Relaxed structures: P42/nmc Nb4O5(100) on Cmc21 Si2N2O(110)

3 cells of Nb4O5(100) on 4 of Si2N2O(110), with [001] along [001]; the film is strained by +4.7% and +1.0% in the plane and −2.2% along its normal. The learned potential PET-MAD placed the film on the substrate, for up to three pairs of terminations. DFT then relaxed up to 6 Å on each side of the interface, with the rest of the substrate held and the rest of the film rigid, and the same atoms of each slab alone.

The strained slab of P42/nmc Nb4O5(100) alone (48 Nb and 60 O atoms), relaxed in r2SCAN+rVV10:
108
Lattice="4.8488 0 0 0 20.8696 0 0 0 25.92" pbc="T T F"
O 1.405 14.734 6.691
O 2.172 6.293 7.03
O 2.146 20.308 6.997
Nb 2.236 10.593 7.956
Nb 1.989 1.078 8.067
Nb 2.027 4.719 8.132
Nb 1.968 15.601 8.07
Nb 2.077 18.767 8.146
Nb 2.106 7.913 8.197
Nb 4.588 2.682 9.186
O 3.641 4.654 9.224
O 3.57 14.787 9.204
O 3.681 18.705 9.227
O 3.563 0.791 9.342
O 3.711 7.71 9.259
Nb 4.528 9.718 9.295
O 3.562 11.602 9.255
Nb 4.551 16.705 9.264
O 1.148 11.207 9.661
O 1.134 1.305 9.925
O 1.105 4.193 9.875
Nb 0.206 6.147 9.919
O 1.11 8.112 9.917
Nb 0.117 13.17 9.858
O 1.058 15.079 9.851
O 1.114 18.243 9.856
Nb 0.208 20.221 9.886
O 3.635 2.743 11.087
O 3.605 9.654 11.135
Nb 2.603 11.803 11.139
Nb 2.602 14.533 11.146
O 3.67 16.711 11.106
Nb 2.629 0.661 11.227
Nb 2.614 4.799 11.188
Nb 2.632 7.569 11.216
Nb 2.614 18.779 11.199
O 1.195 11.197 12.542
Nb 0.173 13.149 12.494
O 1.187 1.209 12.584
O 1.2 4.242 12.575
Nb 0.211 6.19 12.56
O 1.193 8.142 12.575
O 1.194 15.106 12.555
O 1.196 18.171 12.565
Nb 0.223 20.12 12.56
O 3.656 0.753 13.033
O 3.66 4.699 13.033
O 3.656 7.71 13.033
O 3.66 11.655 13.033
O 3.656 14.666 13.033
O 3.66 18.612 13.033
Nb 4.655 2.725 13.07
Nb 4.655 9.682 13.07
Nb 4.655 16.638 13.07
Nb 2.206 1.321 14.423
Nb 2.208 4.132 14.424
O 1.289 6.204 14.424
Nb 2.206 8.277 14.423
Nb 2.208 11.089 14.424
O 1.289 13.161 14.424
Nb 2.206 15.234 14.423
Nb 2.208 18.045 14.424
O 1.289 20.117 14.424
Nb 4.672 2.726 15.727
Nb 4.672 9.683 15.727
Nb 4.672 16.639 15.727
O 3.633 0.771 15.839
O 3.634 4.682 15.842
O 3.633 7.728 15.839
O 3.634 11.638 15.842
O 3.633 14.685 15.839
O 3.634 18.595 15.842
O 1.181 1.202 16.256
O 1.181 4.252 16.256
Nb 0.156 6.207 16.312
O 1.181 8.159 16.256
O 1.181 11.209 16.256
Nb 0.156 13.163 16.312
O 1.181 15.115 16.256
O 1.181 18.165 16.256
Nb 0.156 20.12 16.312
O 3.473 2.724 17.601
O 3.473 9.681 17.601
O 3.473 16.637 17.601
Nb 2.588 0.637 17.725
Nb 2.589 4.815 17.727
Nb 2.588 7.594 17.725
Nb 2.589 11.771 17.727
Nb 2.588 14.55 17.725
Nb 2.589 18.728 17.727
Nb 0.144 6.205 18.906
Nb 0.144 13.162 18.906
Nb 0.144 20.118 18.906
O 1.211 1.297 19.02
O 1.209 4.151 19.016
O 1.211 8.254 19.02
O 1.209 11.107 19.016
O 1.211 15.21 19.02
O 1.209 18.064 19.016
Nb 4.672 2.725 19.089
Nb 4.672 9.682 19.089
Nb 4.672 16.638 19.089
O 3.754 0.874 19.413
O 3.751 4.579 19.414
O 3.754 7.83 19.413
O 3.751 11.535 19.414
O 3.754 14.787 19.413
O 3.751 18.492 19.414

The interface (64 N, 48 Nb, 92 O and 64 Si atoms), relaxed in r2SCAN+rVV10:
268
Lattice="4.8488 0 0 0 20.8696 0 0 0 44.8" pbc="T T F"
N 0.728 2.259 7.016
N 0.728 7.476 7.016
N 0.728 12.693 7.016
N 0.728 17.911 7.016
Si 2.231 2.621 7.432
Si 2.231 7.838 7.432
Si 2.231 13.056 7.432
Si 2.231 18.273 7.432
O 2.815 4.103 7.542
O 2.815 9.321 7.542
O 2.815 14.538 7.542
O 2.815 19.756 7.542
N 3.181 1.462 8.174
N 3.181 6.679 8.174
N 3.181 11.897 8.174
N 3.181 17.114 8.174
Si 0.028 1.683 8.416
Si 0.028 6.901 8.416
Si 0.028 12.118 8.416
Si 0.028 17.335 8.416
Si 2.426 0.007 8.695
Si 2.426 5.224 8.695
Si 2.426 10.442 8.695
Si 2.426 15.659 8.695
N 0.745 0.19 8.983
N 0.745 5.407 8.983
N 0.745 10.624 8.983
N 0.745 15.842 8.983
O 0.22 2.77 9.65
O 0.22 7.987 9.65
O 0.22 13.204 9.65
O 0.22 18.422 9.65
Si 4.846 4.314 10.101
Si 4.846 9.531 10.101
Si 4.846 14.749 10.101
Si 4.846 19.966 10.101
N 3.168 4.71 10.159
N 3.168 9.927 10.159
N 3.168 15.145 10.159
N 3.168 20.362 10.159
N 0.747 4.506 11.64
N 0.747 9.723 11.64
N 0.747 14.941 11.64
N 0.747 20.158 11.64
Si 2.42 4.879 11.703
Si 2.42 10.097 11.703
Si 2.42 15.314 11.703
Si 2.42 20.531 11.703
O 2.679 1.174 12.234
O 2.679 6.391 12.234
O 2.679 11.609 12.234
O 2.679 16.826 12.234
N 3.174 3.775 12.794
N 3.174 8.992 12.794
N 3.174 14.21 12.794
N 3.174 19.427 12.794
Si 4.848 4.005 13.11
Si 4.848 9.223 13.11
Si 4.848 14.44 13.11
Si 4.848 19.658 13.11
Si 2.423 2.328 13.348
Si 2.423 7.545 13.348
Si 2.423 12.763 13.348
Si 2.423 17.98 13.348
N 0.749 2.558 13.664
N 0.749 7.776 13.664
N 0.749 12.993 13.664
N 0.749 18.211 13.664
O 0.255 5.16 14.225
O 0.255 10.377 14.225
O 0.255 15.595 14.225
O 0.255 20.812 14.225
Si 4.848 1.455 14.76
N 3.174 1.84 14.825
Si 4.848 6.672 14.76
N 3.174 7.058 14.825
Si 4.848 11.89 14.76
N 3.174 12.275 14.825
Si 4.848 17.107 14.76
N 3.174 17.493 14.825
N 0.749 1.605 16.302
N 0.749 6.823 16.302
N 0.749 12.04 16.302
N 0.749 17.257 16.302
Si 2.423 1.991 16.367
Si 2.423 7.208 16.367
Si 2.423 12.426 16.367
Si 2.423 17.643 16.367
O 2.679 3.503 16.902
O 2.679 8.721 16.902
O 2.679 13.938 16.902
O 2.679 19.156 16.902
N 3.174 0.887 17.462
N 3.174 6.105 17.462
N 3.174 11.322 17.462
N 3.174 16.539 17.462
Si 4.848 1.118 17.779
Si 4.848 6.335 17.779
Si 4.848 11.553 17.779
Si 4.848 16.77 17.779
Si 2.423 4.658 18.016
Si 2.423 9.875 18.016
Si 2.423 15.093 18.016
Si 2.423 20.31 18.016
N 0.749 4.888 18.332
N 0.749 10.106 18.332
N 0.749 15.323 18.332
N 0.749 20.541 18.332
O 0.255 2.272 18.893
O 0.255 7.489 18.893
O 0.255 12.707 18.893
O 0.255 17.924 18.893
Si 0.008 3.785 19.41
Si 4.829 14.218 19.414
Si 4.832 19.439 19.417
N 3.195 4.209 19.489
Si 0.018 8.994 19.462
N 3.184 9.358 19.509
N 3.155 14.592 19.495
N 3.158 19.824 19.491
N 0.797 3.917 20.925
N 0.713 14.37 20.948
Si 2.448 4.385 21.024
N 0.78 9.113 21.037
Si 2.382 14.756 21.035
N 0.708 19.656 20.953
Si 2.386 20.001 21.023
Si 2.46 9.535 21.064
O 2.592 11.098 21.452
O 2.623 16.285 21.526
O 2.659 0.648 21.554
O 2.681 5.893 21.601
N 3.216 3.255 22.077
N 3.114 18.905 22.128
N 3.11 13.644 22.152
N 3.245 8.513 22.266
Si 0.038 3.442 22.38
Si 4.789 13.908 22.411
Si 4.79 19.143 22.413
Si 0.094 8.691 22.578
Si 2.489 1.809 22.669
Si 2.368 12.161 22.671
Si 2.357 17.436 22.652
Si 2.527 7 22.805
N 0.668 17.689 22.896
N 0.683 12.461 22.969
N 0.837 2.081 23.102
N 0.854 7.255 23.167
O 0.353 4.619 23.415
O 0.163 15.091 23.477
O 0.178 20.322 23.52
O 0.486 9.881 23.749
Si 4.838 0.942 24.11
Si 0.058 6.034 24.12
Si 4.75 11.434 24.083
N 3.07 11.476 24.084
Si 4.796 16.602 24.067
N 3.072 16.925 24.134
N 3.239 1.498 24.158
N 3.293 6.482 24.244
O 0.793 0.927 25.581
O 0.797 5.606 25.562
O 0.663 11.739 25.563
Nb 2.288 2.731 25.751
Nb 2.025 10.059 25.768
Nb 1.934 16.839 25.846
O 1.016 8.239 25.901
O 0.995 18.771 25.88
O 1.031 14.931 25.957
O 3.346 4.179 26.126
Nb 2.353 6.81 26.149
O 3.365 8.736 26.244
Nb 2.317 13.435 26.349
O 3.3 15.299 26.351
O 3.272 18.427 26.448
Nb 2.297 20.244 26.364
O 3.193 1.383 26.595
O 3.104 11.388 26.602
O 1.04 2.925 27.27
Nb 4.708 5.243 27.475
O 0.981 10.116 27.509
Nb 4.807 0.874 27.629
Nb 4.723 7.982 27.61
Nb 4.72 12.001 27.624
Nb 4.738 14.804 27.591
O 0.897 16.887 27.626
Nb 4.769 18.943 27.59
Nb 2.384 6.495 28.912
O 3.373 4.529 28.965
O 3.333 8.495 29.049
Nb 2.316 13.432 29.008
O 3.342 15.422 29.029
Nb 2.317 20.389 29
O 3.379 1.485 29.056
O 3.35 11.495 29.081
O 3.344 18.422 29.059
O 0.939 5.006 29.33
O 0.953 8.018 29.435
O 0.978 1.072 29.458
Nb 1.979 3.041 29.497
O 0.948 11.941 29.471
O 0.946 14.939 29.461
Nb 1.969 16.916 29.545
O 0.958 18.867 29.469
Nb 1.956 9.98 29.552
Nb 4.378 1.617 30.861
Nb 4.38 4.428 30.861
O 3.461 6.501 30.862
Nb 4.378 8.573 30.861
Nb 4.38 11.385 30.861
O 3.461 13.457 30.862
Nb 4.378 15.53 30.861
Nb 4.38 18.341 30.861
O 3.461 20.414 30.862
O 0.98 1.046 32.25
Nb 1.978 3.022 32.216
O 0.98 8.003 32.25
Nb 1.978 9.978 32.216
O 0.98 14.96 32.25
Nb 1.978 16.935 32.216
O 0.98 4.997 32.254
O 0.98 11.953 32.254
O 0.98 18.91 32.254
O 3.367 1.507 32.708
O 3.367 4.541 32.708
O 3.367 8.464 32.708
O 3.367 11.497 32.708
O 3.367 15.421 32.708
O 3.367 18.454 32.708
Nb 2.36 6.503 32.758
Nb 2.36 13.459 32.758
Nb 2.36 20.416 32.758
Nb 4.812 0.92 34.075
Nb 4.809 5.116 34.08
Nb 4.812 7.877 34.075
Nb 4.809 12.072 34.08
Nb 4.812 14.833 34.075
Nb 4.809 19.029 34.08
O 1.044 3.03 34.191
O 1.044 9.986 34.191
O 1.044 16.943 34.191
Nb 2.338 6.509 35.352
Nb 2.338 13.465 35.352
Nb 2.338 20.422 35.352
O 3.298 1.499 35.455
O 3.284 4.545 35.462
O 3.298 8.456 35.455
O 3.284 11.502 35.462
O 3.298 15.412 35.455
O 3.284 18.458 35.462
O 0.947 1.064 35.981
O 0.972 4.968 36.023
O 0.947 8.021 35.981
O 0.972 11.925 36.023
O 0.947 14.977 35.981
O 0.972 18.881 36.023
Nb 1.854 2.993 36.118
Nb 1.854 9.95 36.118
Nb 1.854 16.906 36.118
Nb 4.267 1.531 37.217
Nb 4.269 4.632 37.168
Nb 4.267 8.488 37.217
Nb 4.269 11.589 37.168
Nb 4.267 15.444 37.217
Nb 4.269 18.545 37.168
O 4.095 6.537 37.802
O 4.095 13.494 37.802
O 4.095 20.45 37.802

The strained slab of P42/nmc Nb4O5(100) alone (48 Nb and 60 O atoms), relaxed in r2SCAN+rVV10:
108
Lattice="4.8488 0 0 0 20.8696 0 0 0 25.6" pbc="T T F"
O 1.089 1.174 6.87
O 1.089 4.841 6.869
O 1.089 8.131 6.869
O 1.089 11.797 6.869
O 1.089 15.087 6.869
O 1.089 18.753 6.869
O 3.382 1.547 7.272
Nb 2.005 3.008 7.284
O 3.382 4.468 7.273
Nb 2.353 6.486 7.342
O 3.382 8.504 7.272
Nb 2.005 9.965 7.284
O 3.382 11.425 7.273
Nb 2.353 13.443 7.342
O 3.382 15.46 7.272
Nb 2.005 16.921 7.284
O 3.382 18.381 7.273
Nb 2.353 20.399 7.342
Nb 4.783 0.918 8.534
Nb 4.784 5.098 8.534
Nb 4.783 7.875 8.534
Nb 4.784 12.054 8.534
Nb 4.783 14.831 8.534
Nb 4.784 19.011 8.534
O 0.665 3.008 8.674
O 0.665 9.964 8.674
O 0.665 16.921 8.674
Nb 2.355 6.487 9.945
Nb 2.355 13.443 9.945
Nb 2.355 20.4 9.945
O 3.402 1.495 10.004
O 3.402 4.521 10.005
O 3.402 8.452 10.004
O 3.402 11.478 10.005
O 3.402 15.408 10.004
O 3.402 18.434 10.005
O 0.991 1.047 10.414
O 0.992 4.97 10.415
O 0.991 8.004 10.414
O 0.992 11.926 10.415
O 0.991 14.96 10.414
O 0.992 18.883 10.415
Nb 2.044 3.008 10.477
Nb 2.044 9.965 10.477
Nb 2.044 16.921 10.477
Nb 4.419 1.602 11.822
Nb 4.422 4.414 11.822
O 3.502 6.486 11.823
Nb 4.419 8.559 11.822
Nb 4.422 11.37 11.822
O 3.502 13.443 11.823
Nb 4.419 15.515 11.822
Nb 4.422 18.327 11.822
O 3.502 20.399 11.823
O 1.021 1.032 13.211
Nb 2.019 3.007 13.177
O 1.022 4.982 13.215
O 1.021 7.988 13.211
Nb 2.019 9.964 13.177
O 1.022 11.939 13.215
O 1.021 14.945 13.211
Nb 2.019 16.92 13.177
O 1.022 18.895 13.215
O 3.409 1.493 13.669
O 3.409 4.526 13.669
Nb 2.401 6.488 13.719
O 3.409 8.449 13.669
O 3.409 11.483 13.669
Nb 2.401 13.444 13.719
O 3.409 15.406 13.669
O 3.409 18.439 13.669
Nb 2.401 20.401 13.719
Nb 0.005 0.906 15.036
Nb 0.002 5.101 15.041
Nb 0.005 7.862 15.036
Nb 0.002 12.058 15.041
Nb 0.005 14.819 15.036
Nb 0.002 19.015 15.041
O 1.086 3.015 15.152
O 1.086 9.972 15.152
O 1.086 16.928 15.152
Nb 2.38 6.494 16.313
Nb 2.38 13.451 16.313
Nb 2.38 20.407 16.313
O 3.34 1.485 16.416
O 3.326 4.53 16.423
O 3.34 8.441 16.416
O 3.326 11.487 16.423
O 3.34 15.398 16.416
O 3.326 18.444 16.423
O 0.989 1.05 16.942
O 0.989 8.006 16.942
O 0.989 14.963 16.942
O 1.013 4.953 16.985
O 1.013 11.91 16.985
O 1.013 18.866 16.985
Nb 1.895 2.978 17.079
Nb 1.895 9.935 17.079
Nb 1.895 16.892 17.079
Nb 4.31 4.617 18.129
Nb 4.31 11.574 18.129
Nb 4.31 18.53 18.129
Nb 4.308 1.516 18.178
Nb 4.308 8.473 18.178
Nb 4.308 15.43 18.178
O 4.136 6.523 18.763
O 4.136 13.479 18.763
O 4.136 20.436 18.763

The interface (64 N, 48 Nb, 92 O and 64 Si atoms), relaxed in r2SCAN+rVV10:
268
Lattice="4.8488 0 0 0 20.8696 0 0 0 44.8" pbc="T T F"
N 0.728 2.259 6.73
N 0.728 7.476 6.73
N 0.728 12.693 6.73
N 0.728 17.911 6.73
Si 2.231 2.621 7.147
Si 2.231 7.838 7.147
Si 2.231 13.056 7.147
Si 2.231 18.273 7.147
O 2.815 4.103 7.257
O 2.815 9.321 7.257
O 2.815 14.538 7.257
O 2.815 19.756 7.257
N 3.181 1.462 7.889
N 3.181 6.679 7.889
N 3.181 11.897 7.889
N 3.181 17.114 7.889
Si 0.028 1.683 8.13
Si 0.028 6.901 8.13
Si 0.028 12.118 8.13
Si 0.028 17.335 8.13
Si 2.426 0.007 8.409
Si 2.426 5.224 8.409
Si 2.426 10.442 8.409
Si 2.426 15.659 8.409
N 0.745 0.19 8.698
N 0.745 5.407 8.698
N 0.745 10.624 8.698
N 0.745 15.842 8.698
O 0.22 2.77 9.364
O 0.22 7.987 9.364
O 0.22 13.204 9.364
O 0.22 18.422 9.364
Si 4.846 4.314 9.815
Si 4.846 9.531 9.815
Si 4.846 14.749 9.815
Si 4.846 19.966 9.815
N 3.168 4.71 9.874
N 3.168 9.927 9.874
N 3.168 15.145 9.874
N 3.168 20.362 9.874
N 0.747 4.506 11.354
Si 2.42 4.879 11.417
N 0.747 9.723 11.354
Si 2.42 10.097 11.417
N 0.747 14.941 11.354
Si 2.42 15.314 11.417
N 0.747 20.158 11.354
Si 2.42 20.531 11.417
O 2.679 1.174 11.948
O 2.679 6.391 11.948
O 2.679 11.609 11.948
O 2.679 16.826 11.948
N 3.174 3.775 12.508
N 3.174 8.992 12.508
N 3.174 14.21 12.508
N 3.174 19.427 12.508
Si 4.848 4.005 12.824
Si 4.848 9.223 12.824
Si 4.848 14.44 12.824
Si 4.848 19.658 12.824
Si 2.423 2.328 13.062
Si 2.423 7.545 13.062
Si 2.423 12.763 13.062
Si 2.423 17.98 13.062
N 0.749 2.558 13.378
N 0.749 7.776 13.378
N 0.749 12.993 13.378
N 0.749 18.211 13.378
O 0.255 5.16 13.939
O 0.255 10.377 13.939
O 0.255 15.595 13.939
O 0.255 20.812 13.939
Si 4.848 1.455 14.474
N 3.174 1.84 14.539
Si 4.848 6.672 14.474
N 3.174 7.058 14.539
Si 4.848 11.89 14.474
N 3.174 12.275 14.539
Si 4.848 17.107 14.474
N 3.174 17.493 14.539
N 0.749 1.605 16.016
N 0.749 6.823 16.016
N 0.749 12.04 16.016
N 0.749 17.257 16.016
Si 2.423 1.991 16.081
Si 2.423 7.208 16.081
Si 2.423 12.426 16.081
Si 2.423 17.643 16.081
O 2.679 3.503 16.616
O 2.679 8.721 16.616
O 2.679 13.938 16.616
O 2.679 19.156 16.616
N 3.174 0.887 17.177
N 3.174 6.105 17.177
N 3.174 11.322 17.177
N 3.174 16.539 17.177
Si 4.848 1.118 17.493
Si 4.848 6.335 17.493
Si 4.848 11.553 17.493
Si 4.848 16.77 17.493
Si 2.423 4.658 17.731
Si 2.423 9.875 17.731
Si 2.423 15.093 17.731
Si 2.423 20.31 17.731
N 0.749 4.888 18.047
N 0.749 10.106 18.047
N 0.749 15.323 18.047
N 0.749 20.541 18.047
O 0.255 2.272 18.607
O 0.255 7.489 18.607
O 0.255 12.707 18.607
O 0.255 17.924 18.607
Si 4.846 3.789 19.108
Si 4.818 14.219 19.099
N 3.183 4.176 19.183
Si 0.025 8.987 19.174
N 3.193 9.354 19.225
N 3.151 14.61 19.207
Si 0.003 19.444 19.172
N 3.169 19.85 19.239
N 0.771 3.969 20.611
N 0.693 14.39 20.619
Si 2.436 4.375 20.712
N 0.798 9.047 20.735
Si 2.357 14.746 20.735
N 0.743 19.641 20.746
Si 2.478 9.44 20.801
Si 2.433 20.019 20.802
O 2.641 5.894 21.218
O 2.674 10.989 21.261
O 2.57 16.267 21.295
O 2.8 0.593 21.463
N 3.21 3.272 21.79
N 3.076 13.605 21.815
N 3.156 18.869 21.877
Si 0.048 3.415 22.037
N 3.237 8.38 21.986
Si 4.759 13.83 22.024
Si 0.083 8.573 22.243
Si 4.804 19.212 22.249
Si 2.339 12.127 22.382
Si 2.381 17.43 22.417
Si 2.494 1.848 22.482
N 0.635 12.375 22.499
N 0.787 1.973 22.566
Si 2.547 6.85 22.559
N 0.722 17.742 22.837
N 0.866 7.172 22.887
O 0.172 15.018 23.09
O 0.57 4.449 23.201
O 0.387 9.837 23.3
O 0.075 20.409 23.362
Si 4.691 11.356 23.61
Si 4.714 16.479 23.662
Si 4.803 1.12 23.797
Si 0.092 5.929 23.798
N 3.301 6.108 23.884
N 3.042 11.536 23.852
N 3.12 16.948 23.895
N 3.236 1.745 24.04
O 0.611 11.819 25.022
O 0.749 1.595 25.196
Nb 1.756 3.535 25.206
O 0.53 16.233 25.174
O 0.773 5.516 25.296
Nb 1.924 10.252 25.401
Nb 1.963 17.707 25.525
O 1.018 8.559 25.577
O 0.873 19.244 25.584
Nb 4.206 2.185 26.549
O 3.383 0.055 26.605
O 3.722 13.982 26.617
Nb 4.255 4.991 26.656
Nb 4.34 11.719 26.698
O 3.51 7.012 26.772
Nb 4.373 8.766 26.765
Nb 4.311 15.741 26.788
Nb 4.264 19.304 26.848
Nb 1.845 3.511 27.903
O 0.818 1.59 28
O 0.845 5.431 28.044
Nb 1.968 10.468 28.053
O 0.901 12.383 28.06
O 0.945 15.439 28.086
Nb 1.989 17.41 28.14
O 0.934 8.532 28.162
O 0.931 19.36 28.176
O 3.241 2.029 28.478
O 3.236 5.003 28.538
Nb 2.25 0.102 28.604
Nb 2.28 6.957 28.607
O 3.291 8.914 28.628
O 3.306 11.999 28.567
Nb 2.317 13.891 28.641
O 3.338 15.893 28.602
O 3.314 18.925 28.641
Nb 4.719 1.477 29.911
O 0.759 3.502 29.917
Nb 4.724 5.547 29.939
Nb 4.759 12.524 29.947
O 0.768 17.415 29.893
Nb 4.75 8.383 29.977
O 0.763 10.45 29.962
Nb 4.763 15.308 29.975
Nb 4.75 19.534 29.989
Nb 2.296 0.028 31.298
O 3.296 2.002 31.333
O 3.294 5.011 31.334
Nb 2.296 6.985 31.298
O 3.296 8.958 31.333
O 3.294 11.967 31.334
Nb 2.296 13.941 31.298
O 3.296 15.915 31.333
O 3.294 18.924 31.334
O 0.905 1.533 31.802
Nb 1.905 3.505 31.838
O 0.909 5.478 31.802
O 0.905 8.489 31.802
Nb 1.905 10.461 31.838
O 0.909 12.435 31.802
O 0.905 15.446 31.802
Nb 1.905 17.418 31.838
O 0.909 19.391 31.802
O 3.403 0.026 33.186
Nb 4.305 2.101 33.182
Nb 4.307 4.91 33.182
O 3.403 6.983 33.186
Nb 4.305 9.057 33.182
Nb 4.307 11.867 33.182
O 3.403 13.939 33.186
Nb 4.305 16.014 33.182
Nb 4.307 18.823 33.182
O 0.919 1.541 34.547
O 0.921 5.473 34.548
O 0.919 8.497 34.547
O 0.921 12.429 34.548
O 0.919 15.454 34.547
O 0.921 19.386 34.548
Nb 1.844 3.506 34.554
Nb 1.844 10.463 34.554
Nb 1.844 17.419 34.554
O 3.295 2.003 35.041
O 3.291 5.014 35.041
O 3.295 8.959 35.041
O 3.291 11.97 35.041
O 3.295 15.916 35.041
O 3.291 18.927 35.041
Nb 2.28 0.033 35.064
Nb 2.28 6.99 35.064
Nb 2.28 13.947 35.064
Nb 4.685 1.528 36.437
O 0.54 3.507 36.413
Nb 4.683 5.458 36.436
Nb 4.685 8.485 36.437
O 0.54 10.464 36.413
Nb 4.683 12.414 36.436
Nb 4.685 15.441 36.437
O 0.54 17.42 36.413
Nb 4.683 19.371 36.436
Nb 2.589 0.034 37.697
Nb 2.589 6.991 37.697
Nb 2.589 13.947 37.697
O 3.522 1.662 38.009
O 3.504 5.345 37.994
O 3.522 8.619 38.009
O 3.504 12.302 37.994
O 3.522 15.575 38.009
O 3.504 19.258 37.994

The strained slab of P42/nmc Nb4O5(100) alone (48 Nb and 60 O atoms), relaxed in r2SCAN+rVV10:
108
Lattice="4.8488 0 0 0 20.8696 0 0 0 26.88" pbc="T T F"
O 0.713 1.947 6.999
O 0.722 12.132 7.005
O 0.818 5.333 7.108
O 0.835 8.735 7.125
Nb 1.645 3.613 7.265
Nb 1.651 10.462 7.272
O 0.881 15.799 7.252
O 0.882 19.15 7.255
Nb 1.82 17.474 7.487
O 3.669 0.125 8.5
O 3.673 13.949 8.501
Nb 4.541 2.252 8.611
Nb 4.499 5.123 8.637
O 3.682 7.04 8.632
Nb 4.495 8.939 8.636
Nb 4.542 11.823 8.611
Nb 4.41 15.634 8.614
Nb 4.409 19.313 8.615
Nb 2.044 3.563 9.903
Nb 2.046 10.515 9.906
O 1.029 1.591 10.014
O 1.03 5.55 10.012
O 1.03 8.528 10.009
O 1.031 12.486 10.015
O 1.028 15.473 9.995
Nb 2.109 17.473 10.013
O 1.028 19.472 9.996
Nb 2.431 0.124 10.539
O 3.413 2.032 10.469
O 3.396 5.104 10.506
Nb 2.458 7.037 10.518
O 3.397 8.972 10.508
O 3.416 12.044 10.471
Nb 2.432 13.952 10.539
O 3.473 15.996 10.456
O 3.472 18.95 10.457
O 0.919 3.578 11.84
O 0.918 10.497 11.841
O 0.888 17.473 11.755
Nb 0.015 1.497 11.855
Nb 0.02 5.626 11.869
Nb 0.021 8.45 11.868
Nb 0.016 12.58 11.857
Nb 0.027 15.369 11.878
Nb 0.027 19.577 11.879
Nb 2.422 0.083 13.208
O 3.422 2.056 13.243
O 3.421 5.065 13.245
Nb 2.422 7.039 13.208
O 3.422 9.013 13.243
O 3.421 12.022 13.245
Nb 2.422 13.996 13.208
O 3.422 15.969 13.243
O 3.421 18.979 13.245
O 1.032 1.588 13.712
Nb 2.031 3.56 13.749
O 1.036 5.533 13.712
O 1.032 8.544 13.712
Nb 2.031 10.516 13.749
O 1.036 12.49 13.712
O 1.032 15.501 13.712
Nb 2.031 17.473 13.749
O 1.036 19.446 13.712
O 3.529 0.081 15.096
Nb 4.431 2.156 15.092
Nb 4.434 4.965 15.092
O 3.529 7.038 15.096
Nb 4.431 9.112 15.092
Nb 4.434 11.922 15.092
O 3.529 13.994 15.096
Nb 4.431 16.069 15.092
Nb 4.434 18.878 15.092
O 1.046 1.595 16.458
Nb 1.971 3.561 16.464
O 1.047 5.528 16.458
O 1.046 8.552 16.458
Nb 1.971 10.517 16.464
O 1.047 12.484 16.458
O 1.046 15.509 16.458
Nb 1.971 17.474 16.464
O 1.047 19.441 16.458
Nb 2.406 0.088 16.974
O 3.422 2.057 16.952
O 3.417 5.069 16.951
Nb 2.406 7.045 16.974
O 3.422 9.014 16.952
O 3.417 12.025 16.951
Nb 2.406 14.001 16.974
O 3.422 15.97 16.952
O 3.417 18.982 16.951
Nb 4.812 1.583 18.347
O 0.666 3.562 18.323
Nb 4.809 5.512 18.347
Nb 4.812 8.54 18.347
O 0.666 10.518 18.323
Nb 4.809 12.469 18.347
Nb 4.812 15.496 18.347
O 0.666 17.475 18.323
Nb 4.809 19.425 18.347
Nb 2.716 0.089 19.607
Nb 2.716 7.045 19.607
Nb 2.716 14.002 19.607
O 3.648 1.717 19.919
O 3.631 5.4 19.905
O 3.648 8.674 19.919
O 3.631 12.356 19.905
O 3.648 15.63 19.919
O 3.631 19.313 19.905
